Relaxed structures: Im-3m W(110) on C2/c Pd5B2(11-1)

7 cells of W(110) on 1 of Pd5B2(11-1), with [3-3-1] along [1-10]; the film is strained by +2.1% and −4.9% in the plane and +1.1% along its normal. The learned potential PET-MAD placed the film on the substrate, for up to three pairs of terminations. DFT then relaxed up to 6 Å on each side of the interface, with the rest of the substrate held and the rest of the film rigid, and the same atoms of each slab alone.

The interface (B16Pd40W42), relaxed in r2SCAN+rVV10:
98
Lattice="6.8725 0 0 2.4265 6.9812 0 0 0 40.32" pbc="T T F"
Pd 4.389 5.503 6.96
Pd 7.02 0.66 7.213
Pd 6.261 3.53 7.433
Pd 4.362 1.505 7.578
B 3.628 3.575 7.586
B 2.493 0.447 7.807
Pd 1.926 2.478 8.06
Pd 2.009 5.161 8.364
B 5.803 0.284 8.814
Pd 6.39 6.067 8.871
B 7.289 3.977 9.14
Pd 4.392 4.085 9.401
Pd 3.874 6.939 9.523
Pd 6.46 2.059 9.807
Pd 3.762 1.417 10.377
Pd 1.916 3.529 10.681
Pd 8.271 6.487 10.898
B 5.371 6.471 10.973
Pd 6.333 4.456 11.248
B 4.366 3.232 11.335
Pd 3.798 5.303 11.823
Pd 1.374 1.104 11.992
Pd 5.749 1.987 12.533
B 7.713 3.145 12.482
Pd 6.215 6.923 12.849
B 9.098 6.913 12.827
Pd 3.245 2.861 13.062
Pd 8.291 4.976 13.386
Pd 5.566 4.347 13.984
Pd 3.739 6.462 14.308
B 4.759 2.41 14.544
Pd 7.643 2.401 14.521
Pd 5.682 0.355 14.838
B 6.144 6.178 14.888
Pd 3.179 1.234 15.352
Pd 3.187 4.069 15.536
Pd 7.581 4.956 16.079
B 2.618 6.074 16.16
B 1.629 2.868 16.328
Pd 5.542 2.866 16.405
Pd 5.085 5.763 16.776
Pd 0.859 0.9 17.072
Pd 4.968 0.24 17.619
Pd 3.181 2.5 17.775
Pd 7.399 3.354 18.196
Pd 2.686 5.301 18.175
B 6.445 5.347 18.282
B 5.549 2.089 18.411
B 1.963 1.512 19.116
Pd 4.799 6.536 19.63
Pd 5.264 3.907 19.662
Pd 6.93 1.082 19.872
Pd 4.194 1.52 20.061
Pd 7.538 5.729 20.062
Pd 2.144 3.34 20.195
B 3.555 4.958 20.505
W 5.532 5.376 22.125
W 2.926 6.374 22.142
W 4.798 0.368 22.246
W 2.178 1.368 22.161
W 6.437 2.425 22.158
W 3.898 3.38 22.22
W 8.088 4.405 22.327
W 6.916 0.894 24.42
W 4.32 1.891 24.433
W 1.721 2.873 24.438
W 3.402 4.881 24.437
W 5.058 6.88 24.419
W 5.984 3.885 24.461
W 7.656 5.884 24.464
W 4.776 0.395 26.701
W 2.177 1.392 26.693
W 6.453 2.387 26.699
W 3.852 3.384 26.703
W 8.13 4.382 26.705
W 5.526 5.385 26.703
W 2.93 6.379 26.698
W 6.914 0.893 28.963
W 4.315 1.89 28.963
W 1.717 2.888 28.963
W 5.99 3.885 28.963
W 3.392 4.882 28.963
W 7.666 5.88 28.963
W 5.067 6.877 28.963
W 4.778 0.392 31.213
W 2.179 1.39 31.213
W 6.453 2.387 31.213
W 3.854 3.384 31.213
W 8.128 4.382 31.213
W 5.529 5.379 31.213
W 2.931 6.376 31.213
W 6.914 0.889 33.389
W 4.316 1.886 33.389
W 1.717 2.884 33.389
W 5.991 3.881 33.389
W 3.392 4.878 33.389
W 7.666 5.876 33.389
W 5.067 6.873 33.389

The strained slab of Im-3m W(110) alone (W42), relaxed in r2SCAN+rVV10:
42
Lattice="6.8725 0 0 2.4265 6.9812 0 0 0 25.6" pbc="T T F"
W 4.777 0.404 7.205
W 2.178 1.401 7.205
W 6.452 2.399 7.205
W 3.853 3.396 7.205
W 8.127 4.393 7.205
W 5.528 5.391 7.205
W 2.929 6.388 7.205
W 6.913 0.903 9.398
W 4.314 1.901 9.398
W 1.716 2.898 9.398
W 5.989 3.895 9.398
W 3.391 4.893 9.398
W 7.664 5.89 9.398
W 5.066 6.887 9.398
W 4.776 0.405 11.669
W 2.178 1.403 11.669
W 6.451 2.4 11.669
W 3.853 3.397 11.669
W 8.127 4.395 11.669
W 5.528 5.392 11.669
W 2.929 6.389 11.669
W 6.913 0.904 13.929
W 4.314 1.902 13.929
W 1.716 2.899 13.929
W 5.99 3.896 13.929
W 3.391 4.894 13.929
W 7.665 5.891 13.929
W 5.066 6.888 13.929
W 4.777 0.404 16.179
W 2.178 1.401 16.179
W 6.452 2.398 16.179
W 3.853 3.396 16.179
W 8.127 4.393 16.179
W 5.529 5.391 16.179
W 2.93 6.388 16.179
W 6.913 0.9 18.355
W 4.315 1.898 18.355
W 1.716 2.895 18.355
W 5.99 3.892 18.355
W 3.391 4.89 18.355
W 7.665 5.887 18.355
W 5.066 6.884 18.355
